Relaxed structures from a DFT study of the reaction O-H* + TiCl4 → O-TiCl3* + HCl (first ligand exchange) on hydroxylated wurtzite ZnO(10-10), with 3.0 terminal OH, 3.0 bridging OH and 3.0 H2O per nm²

They can include metastable forms and reference structures, such as a clean host or a free molecule. Learned potentials proposed many of the starting structures, and made any amorphous part.

A slab (H32O80Zn64), relaxed in r2SCAN+rVV10 with the first 88 atoms held:
176
Lattice="12.9027 0 0 0 10.3924 0 0 0 30" pbc="T T F"
H 1.854 4.167 6.003
H 8.318 4.17 6.008
H 1.847 9.373 6
H 8.319 9.37 6.008
H 6.069 4.037 6.57
H 12.515 4.037 6.569
H 6.075 9.238 6.571
H 12.517 9.236 6.568
O 1.286 4.003 6.761
O 5.088 4.026 6.765
O 7.744 4.007 6.762
O 11.533 4.026 6.764
O 1.282 9.206 6.76
O 5.092 9.226 6.764
O 7.747 9.205 6.763
O 11.533 9.224 6.76
H 4.942 3.122 7.176
H 11.389 3.121 7.174
H 4.946 8.321 7.171
H 11.388 8.32 7.169
H 1.544 2.453 7.562
H 7.999 2.456 7.565
H 1.546 7.647 7.561
H 8.002 7.651 7.565
O 4.84 1.925 8.349
O 11.291 1.925 8.347
Zn 1.596 5.087 8.326
Zn 8.048 5.091 8.327
O 4.841 7.121 8.347
O 11.292 7.121 8.347
Zn 1.595 10.286 8.326
Zn 8.048 10.287 8.33
Zn 4.858 0.016 8.387
Zn 11.307 0.016 8.384
O 1.598 1.899 8.387
O 8.049 1.902 8.389
Zn 4.857 5.212 8.388
Zn 11.308 5.212 8.388
O 1.599 7.095 8.386
O 8.051 7.097 8.39
Zn 3.285 2.573 9.286
Zn 6.37 2.577 9.334
Zn 9.738 2.574 9.289
Zn 12.822 2.575 9.333
O 3.223 4.545 9.29
O 9.675 4.546 9.292
Zn 3.287 7.769 9.285
Zn 6.372 7.772 9.333
Zn 9.739 7.77 9.288
Zn 12.823 7.772 9.332
O 3.223 9.742 9.289
O 9.676 9.742 9.292
O 0.008 4.541 9.365
O 6.46 4.542 9.366
O 0.007 9.737 9.365
O 6.46 9.737 9.367
O 3.217 1.942 11.145
O 9.669 1.943 11.146
O 3.217 7.139 11.144
O 9.669 7.139 11.147
O 0 1.941 11.18
O 6.451 1.942 11.181
Zn 0.002 5.164 11.217
Zn 3.221 5.161 11.169
Zn 6.453 5.164 11.218
Zn 9.673 5.161 11.171
O 0 7.138 11.18
O 6.451 7.138 11.181
Zn 0.001 10.359 11.217
Zn 3.221 10.357 11.169
Zn 6.452 10.36 11.218
Zn 9.673 10.357 11.171
Zn 1.617 2.58 12.08
Zn 4.825 2.575 12.082
Zn 8.068 2.58 12.08
Zn 11.278 2.576 12.082
O 1.624 4.546 12.136
O 4.824 4.545 12.131
O 8.075 4.546 12.136
O 11.277 4.545 12.132
Zn 1.617 7.776 12.079
Zn 4.826 7.771 12.081
Zn 8.068 7.777 12.08
Zn 11.279 7.772 12.082
O 1.623 9.742 12.136
O 4.824 9.74 12.131
O 8.075 9.743 12.136
O 11.276 9.74 12.132
O 1.598 1.963 13.952
O 4.842 1.959 13.956
O 8.049 1.963 13.952
O 11.294 1.959 13.956
Zn 1.608 5.19 13.989
Zn 4.84 5.183 13.984
Zn 8.059 5.19 13.99
Zn 11.292 5.183 13.984
O 1.598 7.159 13.951
O 4.842 7.155 13.956
O 8.049 7.159 13.952
O 11.294 7.156 13.956
Zn 1.609 10.387 13.989
Zn 4.841 10.379 13.984
Zn 8.059 10.387 13.99
Zn 11.293 10.379 13.985
Zn 3.217 2.583 14.876
Zn 6.449 2.58 14.915
Zn 9.669 2.583 14.876
Zn 12.9 2.58 14.916
O 0.002 4.558 14.928
O 3.221 4.555 14.903
O 6.453 4.558 14.928
O 9.673 4.555 14.902
Zn 3.216 7.779 14.876
Zn 6.448 7.776 14.915
Zn 9.668 7.779 14.875
Zn 12.901 7.777 14.916
O 0.003 9.754 14.928
O 3.221 9.752 14.903
O 6.453 9.754 14.927
O 9.673 9.752 14.903
O 3.21 1.959 16.724
O 9.661 1.959 16.723
Zn 3.3 5.19 16.749
Zn 9.751 5.19 16.748
O 3.21 7.155 16.723
O 9.662 7.155 16.723
Zn 3.299 10.386 16.749
Zn 9.751 10.386 16.749
O 6.446 1.964 16.792
O 12.897 1.964 16.793
Zn 6.383 5.187 16.787
Zn 12.835 5.187 16.787
O 6.446 7.16 16.792
O 12.898 7.16 16.793
Zn 6.383 10.383 16.786
Zn 12.834 10.384 16.787
Zn 4.814 2.632 17.698
Zn 11.265 2.633 17.699
O 1.619 4.514 17.692
O 4.832 4.541 17.733
O 8.07 4.514 17.691
O 11.283 4.541 17.733
Zn 4.814 7.828 17.699
Zn 11.266 7.828 17.699
O 1.619 9.71 17.691
O 4.832 9.737 17.733
O 8.07 9.71 17.692
O 11.283 9.737 17.733
Zn 1.62 2.507 17.76
Zn 8.072 2.508 17.759
Zn 1.621 7.704 17.759
Zn 8.072 7.704 17.759
H 1.669 5.07 18.515
H 8.121 5.071 18.514
H 1.669 10.266 18.515
H 8.12 10.267 18.515
H 4.731 0.542 18.911
H 11.183 0.542 18.911
H 4.731 5.738 18.911
H 11.182 5.739 18.911
O 1.927 1.42 19.322
O 4.585 1.446 19.321
O 8.379 1.422 19.322
O 11.036 1.445 19.321
O 1.929 6.619 19.323
O 4.584 6.642 19.321
O 8.378 6.618 19.322
O 11.036 6.642 19.322
H 3.604 1.457 19.517
H 10.054 1.456 19.515
H 3.602 6.653 19.515
H 10.054 6.653 19.516
H 1.353 1.58 20.076
H 7.808 1.584 20.077
H 1.357 6.781 20.078
H 7.804 6.778 20.075

A slab (Cl4H32O80TiZn64), relaxed in r2SCAN+rVV10 with the first 88 atoms held:
181
Lattice="12.9027 0 0 0 10.3924 0 0 0 30" pbc="T T F"
H 1.854 4.167 6.003
H 8.318 4.17 6.008
H 1.847 9.373 6
H 8.319 9.37 6.008
H 6.069 4.037 6.57
H 12.515 4.037 6.569
H 6.075 9.238 6.571
H 12.517 9.236 6.568
O 1.286 4.003 6.761
O 5.088 4.026 6.765
O 7.744 4.007 6.762
O 11.533 4.026 6.764
O 1.282 9.206 6.76
O 5.092 9.226 6.764
O 7.747 9.205 6.763
O 11.533 9.224 6.76
H 4.942 3.122 7.176
H 11.389 3.121 7.174
H 4.946 8.321 7.171
H 11.388 8.32 7.169
H 1.544 2.453 7.562
H 7.999 2.456 7.565
H 1.546 7.647 7.561
H 8.002 7.651 7.565
O 4.84 1.925 8.349
O 11.291 1.925 8.347
Zn 1.596 5.087 8.326
Zn 8.048 5.091 8.327
O 4.841 7.121 8.347
O 11.292 7.121 8.347
Zn 1.595 10.286 8.326
Zn 8.048 10.287 8.33
Zn 4.858 0.016 8.387
Zn 11.307 0.016 8.384
O 1.598 1.899 8.387
O 8.049 1.902 8.389
Zn 4.857 5.212 8.388
Zn 11.308 5.212 8.388
O 1.599 7.095 8.386
O 8.051 7.097 8.39
Zn 3.285 2.573 9.286
Zn 6.37 2.577 9.334
Zn 9.738 2.574 9.289
Zn 12.822 2.575 9.333
O 3.223 4.545 9.29
O 9.675 4.546 9.292
Zn 3.287 7.769 9.285
Zn 6.372 7.772 9.333
Zn 9.739 7.77 9.288
Zn 12.823 7.772 9.332
O 3.223 9.742 9.289
O 9.676 9.742 9.292
O 0.008 4.541 9.365
O 6.46 4.542 9.366
O 0.007 9.737 9.365
O 6.46 9.737 9.367
O 3.217 1.942 11.145
O 9.669 1.943 11.146
O 3.217 7.139 11.144
O 9.669 7.139 11.147
O 0 1.941 11.18
O 6.451 1.942 11.181
Zn 0.002 5.164 11.217
Zn 3.221 5.161 11.169
Zn 6.453 5.164 11.218
Zn 9.673 5.161 11.171
O 0 7.138 11.18
O 6.451 7.138 11.181
Zn 0.001 10.359 11.217
Zn 3.221 10.357 11.169
Zn 6.452 10.36 11.218
Zn 9.673 10.357 11.171
Zn 1.617 2.58 12.08
Zn 4.825 2.575 12.082
Zn 8.068 2.58 12.08
Zn 11.278 2.576 12.082
O 1.624 4.546 12.136
O 4.824 4.545 12.131
O 8.075 4.546 12.136
O 11.277 4.545 12.132
Zn 1.617 7.776 12.079
Zn 4.826 7.771 12.081
Zn 8.068 7.777 12.08
Zn 11.279 7.772 12.082
O 1.623 9.742 12.136
O 4.824 9.74 12.131
O 8.075 9.743 12.136
O 11.276 9.74 12.132
O 8.048 7.156 13.946
Zn 8.066 0.004 13.986
O 1.604 1.969 13.957
O 4.843 1.963 13.96
O 8.047 1.971 13.955
O 11.286 1.964 13.957
Zn 1.601 5.192 13.979
Zn 4.845 5.187 13.98
Zn 8.072 5.188 13.983
Zn 11.289 5.182 13.985
O 1.611 7.16 13.959
O 4.839 7.16 13.973
O 11.285 7.154 13.95
Zn 1.605 10.391 13.986
Zn 4.841 10.382 13.985
Zn 11.282 10.385 13.984
Zn 3.223 2.582 14.889
Zn 6.449 2.564 14.938
Zn 9.663 2.583 14.896
Zn 12.895 2.581 14.912
O 6.457 4.546 14.911
O 0.005 4.56 14.927
O 3.22 4.562 14.899
O 9.676 4.557 14.908
Zn 3.22 7.781 14.902
Zn 6.461 7.797 14.911
Zn 9.661 7.787 14.877
Zn 12.893 7.78 14.89
O 3.218 9.746 14.894
O 6.458 9.768 14.922
O 9.669 9.759 14.91
O 12.901 9.754 14.912
O 3.229 1.966 16.737
O 9.641 1.968 16.74
Zn 3.191 5.214 16.717
Zn 6.507 5.228 16.727
O 9.655 7.156 16.713
Zn 3.296 10.39 16.737
Zn 9.733 0.007 16.766
Zn 12.815 0.004 16.77
O 6.452 1.964 16.819
O 12.882 1.971 16.782
Zn 9.764 5.198 16.758
Zn 12.815 5.178 16.787
O 12.89 7.145 16.759
O 3.179 7.156 16.791
O 6.484 7.169 16.78
Zn 6.411 10.376 16.795
O 4.836 4.463 17.537
Zn 11.252 2.621 17.723
O 1.597 4.476 17.679
O 8.096 4.52 17.685
O 11.286 4.534 17.744
Zn 1.575 7.772 17.702
Zn 4.847 7.819 17.717
Zn 11.25 7.835 17.66
O 1.611 9.74 17.657
O 4.833 9.714 17.677
O 8.071 9.704 17.717
O 11.28 9.733 17.714
Zn 1.616 2.449 17.767
Zn 4.835 2.487 17.806
Zn 8.064 2.521 17.834
Zn 8.089 7.701 17.831
H 4.873 4.841 18.437
H 8.144 5.042 18.532
H 1.638 10.303 18.498
H 8.119 10.267 18.543
H 1.725 4.753 18.611
H 11.187 0.542 18.945
H 11.246 5.729 18.884
H 4.664 0.41 18.951
O 1.851 1.305 19.29
O 8.39 1.387 19.34
O 11.026 1.446 19.333
O 8.556 6.627 19.333
O 11.155 6.642 19.302
O 4.819 6.676 19.253
O 4.526 1.312 19.361
H 10.038 1.443 19.528
H 10.162 6.673 19.533
O 1.13 7.025 19.504
H 3.549 1.352 19.564
H 0.202 6.968 19.789
H 1.345 1.513 20.08
H 7.86 1.599 20.116
H 8.009 6.706 20.128
Cl 6.237 4.094 20.309
H 1.722 7.068 20.301
Cl 3.028 4.299 20.375
Ti 4.757 5.943 20.771
Cl 3.099 7.231 21.805
Cl 6.41 6.925 21.979

A slab (Cl4H32O80TiZn64), relaxed in r2SCAN+rVV10 with the first 88 atoms held:
181
Lattice="12.9027 0 0 0 10.3924 0 0 0 30" pbc="T T F"
H 1.854 4.167 6.003
H 8.318 4.17 6.008
H 1.847 9.373 6
H 8.319 9.37 6.008
H 6.069 4.037 6.57
H 12.515 4.037 6.569
H 6.075 9.238 6.571
H 12.517 9.236 6.568
O 1.286 4.003 6.761
O 5.088 4.026 6.765
O 7.744 4.007 6.762
O 11.533 4.026 6.764
O 1.282 9.206 6.76
O 5.092 9.226 6.764
O 7.747 9.205 6.763
O 11.533 9.224 6.76
H 4.942 3.122 7.176
H 11.389 3.121 7.174
H 4.946 8.321 7.171
H 11.388 8.32 7.169
H 1.544 2.453 7.562
H 7.999 2.456 7.565
H 1.546 7.647 7.561
H 8.002 7.651 7.565
O 4.84 1.925 8.349
O 11.291 1.925 8.347
Zn 1.596 5.087 8.326
Zn 8.048 5.091 8.327
O 4.841 7.121 8.347
O 11.292 7.121 8.347
Zn 1.595 10.286 8.326
Zn 8.048 10.287 8.33
Zn 4.858 0.016 8.387
Zn 11.307 0.016 8.384
O 1.598 1.899 8.387
O 8.049 1.902 8.389
Zn 4.857 5.212 8.388
Zn 11.308 5.212 8.388
O 1.599 7.095 8.386
O 8.051 7.097 8.39
Zn 3.285 2.573 9.286
Zn 6.37 2.577 9.334
Zn 9.738 2.574 9.289
Zn 12.822 2.575 9.333
O 3.223 4.545 9.29
O 9.675 4.546 9.292
Zn 3.287 7.769 9.285
Zn 6.372 7.772 9.333
Zn 9.739 7.77 9.288
Zn 12.823 7.772 9.332
O 3.223 9.742 9.289
O 9.676 9.742 9.292
O 0.008 4.541 9.365
O 6.46 4.542 9.366
O 0.007 9.737 9.365
O 6.46 9.737 9.367
O 3.217 1.942 11.145
O 9.669 1.943 11.146
O 3.217 7.139 11.144
O 9.669 7.139 11.147
O 0 1.941 11.18
O 6.451 1.942 11.181
Zn 0.002 5.164 11.217
Zn 3.221 5.161 11.169
Zn 6.453 5.164 11.218
Zn 9.673 5.161 11.171
O 0 7.138 11.18
O 6.451 7.138 11.181
Zn 0.001 10.359 11.217
Zn 3.221 10.357 11.169
Zn 6.452 10.36 11.218
Zn 9.673 10.357 11.171
Zn 1.617 2.58 12.08
Zn 4.825 2.575 12.082
Zn 8.068 2.58 12.08
Zn 11.278 2.576 12.082
O 1.624 4.546 12.136
O 4.824 4.545 12.131
O 8.075 4.546 12.136
O 11.277 4.545 12.132
Zn 1.617 7.776 12.079
Zn 4.826 7.771 12.081
Zn 8.068 7.777 12.08
Zn 11.279 7.772 12.082
O 1.623 9.742 12.136
O 4.824 9.74 12.131
O 8.075 9.743 12.136
O 11.276 9.74 12.132
O 8.056 7.154 13.947
Zn 8.074 0.001 13.985
O 1.595 1.969 13.955
O 4.844 1.965 13.957
O 8.053 1.969 13.951
O 11.286 1.96 13.955
Zn 1.6 5.191 13.986
Zn 4.845 5.191 13.978
Zn 8.072 5.187 13.987
Zn 11.289 5.178 13.991
O 1.598 7.159 13.96
O 4.837 7.161 13.965
O 11.291 7.15 13.956
Zn 1.595 10.39 13.985
Zn 4.844 10.383 13.981
Zn 11.284 10.379 13.986
Zn 3.218 2.597 14.863
Zn 6.456 2.572 14.919
Zn 9.667 2.58 14.9
Zn 12.888 2.588 14.912
O 0.007 4.566 14.942
O 3.226 4.574 14.915
O 6.45 4.552 14.92
O 9.673 4.554 14.915
Zn 3.214 7.78 14.884
Zn 6.462 7.794 14.897
Zn 9.67 7.777 14.893
Zn 12.888 7.763 14.925
O 3.216 9.745 14.875
O 9.671 9.75 14.91
O 12.899 9.74 14.915
O 6.462 9.766 14.911
Zn 3.298 0.008 16.707
O 9.64 1.946 16.736
O 3.221 1.975 16.706
Zn 3.213 5.225 16.739
Zn 6.492 5.223 16.743
O 9.659 7.153 16.73
O 6.466 1.971 16.796
O 12.87 1.955 16.775
Zn 9.754 5.193 16.773
Zn 12.814 5.177 16.815
O 0.002 7.145 16.812
O 3.184 7.166 16.771
O 6.461 7.165 16.764
Zn 6.426 10.384 16.777
Zn 9.739 10.376 16.768
Zn 12.797 10.38 16.77
O 4.835 4.469 17.617
O 1.619 9.782 17.642
Zn 1.602 2.44 17.732
Zn 4.832 2.472 17.734
Zn 11.246 2.605 17.724
O 1.618 4.468 17.68
O 8.07 4.511 17.705
O 11.279 4.51 17.735
Zn 1.601 7.802 17.712
Zn 4.843 7.857 17.679
O 8.067 9.697 17.715
O 11.277 9.711 17.725
O 4.837 9.754 17.654
Zn 8.076 2.521 17.823
Zn 8.073 7.701 17.809
Zn 11.258 7.806 17.756
H 8.121 5.095 18.531
H 1.654 10.334 18.482
H 8.11 10.262 18.54
H 1.779 4.687 18.629
H 4.905 4.754 18.553
H 4.685 0.448 18.941
H 11.178 0.519 18.945
H 11.173 5.723 18.975
O 1.897 1.371 19.297
O 4.548 1.355 19.339
O 8.367 1.384 19.334
O 11.019 1.426 19.331
O 8.395 6.541 19.289
O 10.996 6.629 19.342
O 4.745 6.883 19.316
H 3.568 1.393 19.542
H 10.037 1.427 19.534
H 9.998 6.614 19.509
O 1.356 7.46 19.653
H 1.525 6.536 19.955
H 1.387 1.589 20.082
H 7.832 1.572 20.112
H 7.86 6.669 20.088
H 1.91 7.953 20.296
Cl 5.831 4.208 20.52
Cl 2.627 4.824 20.512
Ti 4.693 6.254 20.869
Cl 6.536 7.129 21.881
Cl 3.29 7.698 22.008

A slab (Cl4H32O80TiZn64), relaxed in r2SCAN+rVV10 with the first 88 atoms held:
181
Lattice="12.9027 0 0 0 10.3924 0 0 0 30" pbc="T T F"
H 1.854 4.167 6.003
H 8.318 4.17 6.008
H 1.847 9.373 6
H 8.319 9.37 6.008
H 6.069 4.037 6.57
H 12.515 4.037 6.569
H 6.075 9.238 6.571
H 12.517 9.236 6.568
O 1.286 4.003 6.761
O 5.088 4.026 6.765
O 7.744 4.007 6.762
O 11.533 4.026 6.764
O 1.282 9.206 6.76
O 5.092 9.226 6.764
O 7.747 9.205 6.763
O 11.533 9.224 6.76
H 4.942 3.122 7.176
H 11.389 3.121 7.174
H 4.946 8.321 7.171
H 11.388 8.32 7.169
H 1.544 2.453 7.562
H 7.999 2.456 7.565
H 1.546 7.647 7.561
H 8.002 7.651 7.565
O 4.84 1.925 8.349
O 11.291 1.925 8.347
Zn 1.596 5.087 8.326
Zn 8.048 5.091 8.327
O 4.841 7.121 8.347
O 11.292 7.121 8.347
Zn 1.595 10.286 8.326
Zn 8.048 10.287 8.33
Zn 4.858 0.016 8.387
Zn 11.307 0.016 8.384
O 1.598 1.899 8.387
O 8.049 1.902 8.389
Zn 4.857 5.212 8.388
Zn 11.308 5.212 8.388
O 1.599 7.095 8.386
O 8.051 7.097 8.39
Zn 3.285 2.573 9.286
Zn 6.37 2.577 9.334
Zn 9.738 2.574 9.289
Zn 12.822 2.575 9.333
O 3.223 4.545 9.29
O 9.675 4.546 9.292
Zn 3.287 7.769 9.285
Zn 6.372 7.772 9.333
Zn 9.739 7.77 9.288
Zn 12.823 7.772 9.332
O 3.223 9.742 9.289
O 9.676 9.742 9.292
O 0.008 4.541 9.365
O 6.46 4.542 9.366
O 0.007 9.737 9.365
O 6.46 9.737 9.367
O 3.217 1.942 11.145
O 9.669 1.943 11.146
O 3.217 7.139 11.144
O 9.669 7.139 11.147
O 0 1.941 11.18
O 6.451 1.942 11.181
Zn 0.002 5.164 11.217
Zn 3.221 5.161 11.169
Zn 6.453 5.164 11.218
Zn 9.673 5.161 11.171
O 0 7.138 11.18
O 6.451 7.138 11.181
Zn 0.001 10.359 11.217
Zn 3.221 10.357 11.169
Zn 6.452 10.36 11.218
Zn 9.673 10.357 11.171
Zn 1.617 2.58 12.08
Zn 4.825 2.575 12.082
Zn 8.068 2.58 12.08
Zn 11.278 2.576 12.082
O 1.624 4.546 12.136
O 4.824 4.545 12.131
O 8.075 4.546 12.136
O 11.277 4.545 12.132
Zn 1.617 7.776 12.079
Zn 4.826 7.771 12.081
Zn 8.068 7.777 12.08
Zn 11.279 7.772 12.082
O 1.623 9.742 12.136
O 4.824 9.74 12.131
O 8.075 9.743 12.136
O 11.276 9.74 12.132
O 11.283 7.15 13.948
Zn 8.062 0.001 13.988
O 1.6 1.968 13.955
O 4.847 1.963 13.959
O 8.048 1.969 13.954
O 11.288 1.968 13.957
Zn 1.602 5.194 13.98
Zn 4.849 5.184 13.981
Zn 8.07 5.189 13.986
Zn 11.29 5.178 13.988
O 1.608 7.163 13.961
O 4.85 7.155 13.966
O 8.04 7.157 13.953
Zn 1.603 10.39 13.986
Zn 4.848 10.382 13.983
Zn 11.28 10.389 13.981
Zn 3.222 2.58 14.878
Zn 6.453 2.567 14.935
Zn 9.664 2.586 14.896
Zn 12.896 2.591 14.912
O 0.009 4.569 14.933
O 3.223 4.559 14.899
O 6.454 4.551 14.926
O 9.675 4.559 14.909
Zn 3.233 7.781 14.881
Zn 6.455 7.786 14.935
Zn 9.661 7.786 14.876
Zn 12.884 7.776 14.891
O 3.222 9.747 14.885
O 12.898 9.75 14.906
O 6.458 9.759 14.928
O 9.668 9.758 14.903
O 3.228 1.964 16.727
O 9.643 1.959 16.734
Zn 3.194 5.212 16.715
Zn 6.505 5.221 16.75
O 9.657 7.163 16.711
Zn 3.31 10.388 16.727
Zn 9.733 -0.001 16.759
Zn 12.797 0.019 16.755
O 6.455 1.959 16.812
O 12.884 1.98 16.781
Zn 9.774 5.206 16.762
Zn 12.816 5.175 16.804
O 12.884 7.146 16.77
O 3.206 7.153 16.759
O 6.452 7.164 16.819
Zn 6.405 10.369 16.799
O 4.833 4.468 17.571
Zn 1.58 7.82 17.602
O 1.604 9.774 17.622
Zn 11.25 2.621 17.723
O 1.606 4.475 17.686
O 8.102 4.512 17.679
O 11.286 4.526 17.741
Zn 11.249 7.83 17.706
O 4.831 9.707 17.69
O 8.07 9.707 17.713
O 11.28 9.732 17.71
Zn 1.619 2.446 17.77
Zn 4.829 2.478 17.774
Zn 8.071 2.519 17.824
Zn 8.09 7.711 17.819
Zn 4.831 7.802 17.775
H 4.816 4.768 18.498
H 8.154 5.051 18.521
H 1.641 10.324 18.475
H 8.119 10.273 18.539
H 1.748 4.74 18.619
H 4.691 0.414 18.941
H 11.183 0.534 18.934
H 11.244 5.764 18.962
O 1.867 1.29 19.282
O 8.382 1.384 19.334
O 11.026 1.437 19.328
O 8.516 6.594 19.296
O 11.089 6.675 19.328
O 4.572 1.32 19.353
O 4.536 6.795 19.412
O 1.779 7.083 19.443
H 10.041 1.437 19.528
H 10.084 6.667 19.507
H 3.604 1.37 19.578
H 2.727 6.957 19.679
H 1.361 1.499 20.073
H 7.847 1.591 20.107
H 7.987 6.698 20.102
Cl 3.149 4.198 20.326
Cl 6.339 4.204 20.337
H 1.302 7.241 20.266
Ti 4.824 5.946 20.874
Cl 6.543 7.126 21.801
Cl 3.292 6.764 22.331

A slab (Cl4H32O80TiZn64), relaxed in r2SCAN+rVV10 with the first 88 atoms held:
181
Lattice="12.9027 0 0 0 10.3924 0 0 0 30" pbc="T T F"
H 1.854 4.167 6.003
H 8.318 4.17 6.008
H 1.847 9.373 6
H 8.319 9.37 6.009
H 6.069 4.037 6.57
H 12.515 4.037 6.569
H 6.075 9.238 6.571
H 12.516 9.236 6.568
O 1.286 4.004 6.761
O 5.088 4.026 6.765
O 7.744 4.007 6.762
O 11.533 4.026 6.764
O 1.282 9.206 6.76
O 5.092 9.226 6.764
O 7.748 9.205 6.763
O 11.533 9.224 6.76
H 4.942 3.122 7.176
H 11.389 3.121 7.174
H 4.946 8.321 7.171
H 11.388 8.32 7.169
H 1.544 2.453 7.562
H 7.999 2.456 7.565
H 1.546 7.647 7.561
H 8.002 7.651 7.565
O 4.84 1.925 8.349
O 11.291 1.925 8.347
Zn 1.596 5.087 8.326
Zn 8.048 5.091 8.327
O 4.842 7.121 8.347
O 11.292 7.121 8.347
Zn 1.596 10.286 8.326
Zn 8.048 10.287 8.33
Zn 4.858 0.016 8.388
Zn 11.308 0.016 8.384
O 1.598 1.9 8.387
O 8.049 1.902 8.39
Zn 4.858 5.212 8.388
Zn 11.308 5.212 8.388
O 1.599 7.095 8.386
O 8.051 7.097 8.39
Zn 3.285 2.573 9.286
Zn 6.37 2.577 9.334
Zn 9.738 2.574 9.288
Zn 12.822 2.575 9.333
O 3.223 4.545 9.29
O 9.675 4.546 9.292
Zn 3.287 7.769 9.285
Zn 6.372 7.772 9.333
Zn 9.739 7.77 9.288
Zn 12.823 7.772 9.332
O 3.223 9.742 9.289
O 9.676 9.742 9.292
O 0.008 4.541 9.365
O 6.46 4.542 9.366
O 0.007 9.737 9.365
O 6.46 9.737 9.367
O 3.217 1.942 11.145
O 9.669 1.943 11.146
O 3.217 7.139 11.144
O 9.669 7.139 11.147
O 0 1.941 11.18
O 6.451 1.942 11.182
Zn 0.002 5.164 11.217
Zn 3.221 5.161 11.169
Zn 6.453 5.164 11.218
Zn 9.673 5.161 11.171
O 0 7.138 11.18
O 6.451 7.138 11.181
Zn 0.001 10.359 11.217
Zn 3.221 10.357 11.169
Zn 6.452 10.36 11.218
Zn 9.673 10.357 11.171
Zn 1.617 2.58 12.08
Zn 4.825 2.576 12.082
Zn 8.068 2.58 12.08
Zn 11.278 2.576 12.082
O 1.624 4.546 12.136
O 4.824 4.545 12.131
O 8.075 4.546 12.136
O 11.277 4.545 12.132
Zn 1.617 7.776 12.079
Zn 4.826 7.771 12.081
Zn 8.068 7.777 12.08
Zn 11.279 7.772 12.082
O 1.624 9.742 12.136
O 4.824 9.74 12.131
O 8.075 9.743 12.136
O 11.276 9.74 12.132
O 4.834 7.155 13.947
Zn 1.591 0.001 13.983
O 1.588 1.971 13.955
O 4.834 1.961 13.956
O 8.062 1.965 13.952
O 11.29 1.961 13.958
Zn 1.596 5.192 13.983
Zn 4.829 5.188 13.972
Zn 8.073 5.191 13.982
Zn 11.294 5.192 13.986
O 1.601 7.159 13.955
O 8.071 7.159 13.956
O 11.296 7.165 13.973
Zn 4.835 10.381 13.983
Zn 8.082 10.388 13.989
Zn 11.289 10.378 13.989
Zn 3.211 2.573 14.883
Zn 6.452 2.555 14.91
Zn 9.671 2.594 14.892
Zn 12.892 2.58 14.927
O 3.216 4.549 14.894
O 6.446 4.534 14.88
O -0.001 4.561 14.941
O 9.679 4.572 14.921
Zn 0.009 7.782 14.932
Zn 3.22 7.794 14.882
Zn 6.448 7.797 14.873
Zn 9.674 7.773 14.921
O 9.68 9.746 14.922
O 3.206 9.761 14.882
O 6.462 9.767 14.9
O 12.901 9.76 14.941
O 3.195 1.964 16.734
O 9.663 1.977 16.735
Zn 3.201 5.236 16.7
Zn 6.448 5.211 16.69
O 6.448 7.149 16.721
O 3.233 7.167 16.728
Zn 3.264 10.379 16.735
Zn 9.765 0.017 16.768
Zn 12.837 0.002 16.804
O 6.447 1.952 16.787
O 12.889 1.979 16.807
Zn 9.744 5.192 16.778
Zn 12.842 5.189 16.799
O 0.029 7.16 16.809
O 9.662 7.16 16.799
Zn 6.394 10.364 16.776
O 4.812 4.456 17.594
O 8.055 4.47 17.623
O 4.814 9.728 17.643
Zn 4.826 2.472 17.744
Zn 11.256 2.635 17.734
O 1.622 4.516 17.716
Zn 4.856 7.833 17.73
Zn 11.293 7.843 17.699
O 1.609 9.7 17.711
O 8.086 9.716 17.668
O 11.291 9.74 17.749
Zn 1.612 2.509 17.79
Zn 8.056 2.481 17.809
O 11.285 4.559 17.769
Zn 1.654 7.7 17.817
Zn 8.021 7.743 17.754
H 4.885 4.896 18.473
H 7.968 4.968 18.476
H 1.717 5.097 18.532
H 8.104 10.233 18.522
H 1.663 10.268 18.531
H 11.321 5.641 18.866
H 4.714 0.447 18.998
H 11.191 0.567 18.968
O 1.9 1.394 19.327
O 8.406 1.379 19.325
O 11.017 1.471 19.35
O 7.778 6.531 19.253
O 2.112 6.552 19.292
O 4.847 6.6 19.254
O 11.418 6.574 19.294
O 4.544 1.361 19.355
H 3.561 1.377 19.548
H 10.022 1.456 19.528
H 3.892 6.555 19.521
H 8.484 6.591 19.913
H 1.363 1.56 20.107
H 7.862 1.552 20.101
H 10.934 6.612 20.125
H 1.67 6.701 20.132
Cl 6.241 4.178 20.364
Cl 6.375 8.868 20.464
Ti 6.203 6.556 20.72
Cl 8.019 6.437 22.149
Cl 4.624 6.534 22.281
